Relaxed structures: P63/mmc TaS2(0001) on Pm-3m ZrRu(110)

11 cells of TaS2(0001) on 7 of ZrRu(110), with [1-100] along [1-11]; the film is strained by +3.1% and −3.3% in the plane and −0.3% along its normal. The learned potential PET-MAD placed the film on the substrate, for up to three pairs of terminations. DFT then relaxed up to 6 Å on each side of the interface, with the rest of the substrate held and the rest of the film rigid, and the same atoms of each slab alone.

The interface (35 Ru, 44 S, 22 Ta and 35 Zr atoms), relaxed in r2SCAN+rVV10:
136
Lattice="3.2541 4.602 0 -16.2705 9.204 0 0 0 34.56" pbc="T T F"
Zr -6.502 4.602 6.963
Zr -3.247 4.602 6.963
Zr 0.007 4.602 6.963
Zr -16.264 9.204 6.963
Zr -13.01 9.204 6.963
Zr -9.756 9.204 6.963
Zr -6.502 9.204 6.963
Ru -1.62 2.298 7.211
Ru -11.382 6.9 7.211
Ru -8.128 6.9 7.211
Ru -4.874 6.9 7.211
Ru -1.62 6.9 7.211
Ru -14.636 11.502 7.211
Ru -11.382 11.502 7.211
Zr -3.248 2.301 9.279
Zr 0.006 2.301 9.279
Ru -4.882 4.6 9.298
Ru -1.628 4.6 9.298
Ru 1.627 4.6 9.298
Zr -9.757 6.904 9.279
Zr -6.502 6.904 9.279
Zr -3.248 6.904 9.279
Ru -14.644 9.202 9.298
Ru -11.39 9.202 9.298
Ru -8.136 9.202 9.298
Ru -4.882 9.202 9.298
Zr -13.011 11.505 9.279
Zr -9.757 11.505 9.279
Zr 0 0 11.618
Ru -1.627 2.301 11.618
Ru 1.627 2.301 11.618
Zr -6.508 4.602 11.618
Zr -3.254 4.602 11.618
Zr 0 4.602 11.618
Ru -11.389 6.903 11.618
Ru -8.135 6.903 11.618
Ru -4.881 6.903 11.618
Ru -1.627 6.903 11.618
Zr -13.016 9.204 11.618
Zr -9.762 9.204 11.618
Zr -6.508 9.204 11.618
Ru -11.389 11.505 11.618
Zr 0.008 2.28 13.848
Zr -3.254 2.303 13.888
Ru -8.118 4.61 13.919
Ru -4.846 4.622 13.938
Ru -1.605 4.612 13.89
Ru 1.618 4.596 13.878
Zr -9.763 6.918 13.944
Zr -6.501 6.878 13.933
Zr -3.227 6.954 13.924
Ru -14.664 9.168 13.913
Ru -11.404 9.171 13.943
Ru -8.141 9.198 13.935
Zr -13.012 11.485 13.917
Zr -9.783 11.477 13.946
Ru -1.61 2.344 15.969
Ru -14.679 11.387 15.972
Ru -11.568 6.859 16.118
Ru -8 6.908 16.085
Ru -1.462 6.92 16.082
Ru -4.73 6.952 16.064
Ru -11.51 11.455 16.099
Zr -3.147 4.72 16.241
Zr -6.492 9.217 16.212
Zr 0.018 4.46 16.253
Zr 3.149 4.647 16.302
Zr -13.158 9.153 16.332
Zr -6.401 4.584 16.443
Zr -9.795 9.139 16.392
S 1.525 3.117 18.198
S -1.502 1.892 18.26
S -4.345 3.883 18.31
S -1.341 5.301 18.251
S -4.073 7.287 18.379
S -14.913 8.904 18.379
S -11.954 10.248 18.365
S -6.986 6.141 18.485
S -9.004 11.456 18.492
S -9.416 8.109 18.697
S -6.573 9.401 18.732
Ta -0.394 3.462 19.796
Ta 2.604 4.687 19.801
Ta -3.384 2.142 19.879
Ta -3.149 5.481 19.902
Ta -13.934 10.569 19.916
Ta -6.127 4.234 19.957
Ta -10.98 11.795 20.026
Ta -5.774 7.548 20.14
Ta -11.336 8.482 20.133
Ta -8.695 6.304 20.259
Ta -8.42 9.695 20.268
S -1.45 1.876 21.346
S 1.477 3.169 21.351
S -4.168 3.885 21.431
S -1.202 5.183 21.386
S -15.101 9.049 21.441
S -3.814 7.208 21.526
S -12.164 10.32 21.553
S -6.768 5.927 21.659
S -9.517 8.122 21.749
S -9.202 11.557 21.661
S -6.518 9.32 21.757
S 0.393 1.481 24.533
S -2.269 3.573 24.533
S 0.689 4.828 24.533
S -4.932 5.665 24.533
S -10.552 6.502 24.533
S -1.973 6.92 24.533
S -7.594 7.757 24.533
S -13.215 8.593 24.533
S -4.636 9.012 24.533
S -10.257 9.848 24.533
S -12.919 11.94 24.533
Ta -3.35 2.018 26.079
Ta -0.392 3.273 26.079
Ta -6.012 4.109 26.079
Ta 2.567 4.528 26.079
Ta -3.054 5.364 26.079
Ta -8.675 6.201 26.079
Ta -5.716 7.456 26.079
Ta -11.337 8.293 26.079
Ta -8.379 9.548 26.079
Ta -14 10.385 26.079
Ta -11.041 11.64 26.079
S 0.391 1.484 27.641
S -2.271 3.576 27.641
S 0.687 4.831 27.641
S -4.934 5.668 27.641
S -10.554 6.504 27.641
S -1.975 6.923 27.641
S -7.596 7.76 27.641
S -13.217 8.596 27.641
S -4.638 9.015 27.641
S -10.258 9.851 27.641
S -12.921 11.943 27.641

The strained slab of P63/mmc TaS2(0001) alone (44 S and 22 Ta atoms), relaxed in r2SCAN+rVV10:
66
Lattice="3.2541 4.602 0 -16.2705 9.204 0 0 0 22.4" pbc="T T F"
S -1.464 1.766 6.596
S 1.494 3.022 6.597
S -4.127 3.858 6.595
S -1.169 5.113 6.596
S -6.789 5.95 6.596
S -3.831 7.205 6.596
S -9.452 8.043 6.597
S -15.073 8.879 6.597
S -6.493 9.297 6.596
S -12.115 10.134 6.597
S -9.156 11.389 6.597
Ta -3.346 2.066 8.152
Ta -0.389 3.32 8.153
Ta -6.008 4.158 8.152
Ta 2.57 4.576 8.153
Ta -3.051 5.411 8.152
Ta -8.671 6.25 8.152
Ta -5.713 7.504 8.152
Ta -11.335 8.341 8.153
Ta -8.375 9.596 8.153
Ta -13.997 10.433 8.153
Ta -11.038 11.689 8.153
S -1.465 1.767 9.704
S 1.494 3.022 9.704
S -4.127 3.858 9.703
S -1.169 5.114 9.703
S -6.789 5.95 9.703
S -3.83 7.206 9.702
S -9.451 8.042 9.703
S -15.073 8.879 9.704
S -6.493 9.297 9.703
S -12.114 10.134 9.703
S -9.156 11.389 9.703
S 0.428 1.435 12.697
S -2.235 3.527 12.697
S 0.724 4.782 12.697
S -4.897 5.619 12.697
S -10.518 6.456 12.697
S -1.939 6.874 12.697
S -7.559 7.711 12.697
S -13.18 8.547 12.697
S -4.601 8.966 12.697
S -10.222 9.803 12.697
S -12.884 11.894 12.697
Ta -3.315 1.972 14.244
Ta -0.357 3.227 14.244
Ta -5.978 4.063 14.244
Ta 2.601 4.482 14.244
Ta -3.019 5.319 14.244
Ta -8.64 6.155 14.244
Ta -5.682 7.41 14.244
Ta -11.302 8.247 14.244
Ta -8.344 9.502 14.244
Ta -13.965 10.339 14.244
Ta -11.007 11.594 14.244
S 0.426 1.438 15.806
S -2.236 3.53 15.806
S 0.722 4.785 15.806
S -4.899 5.622 15.806
S -10.52 6.458 15.806
S -1.941 6.877 15.806
S -7.561 7.714 15.806
S -13.182 8.55 15.806
S -4.603 8.969 15.806
S -10.224 9.805 15.806
S -12.886 11.897 15.806
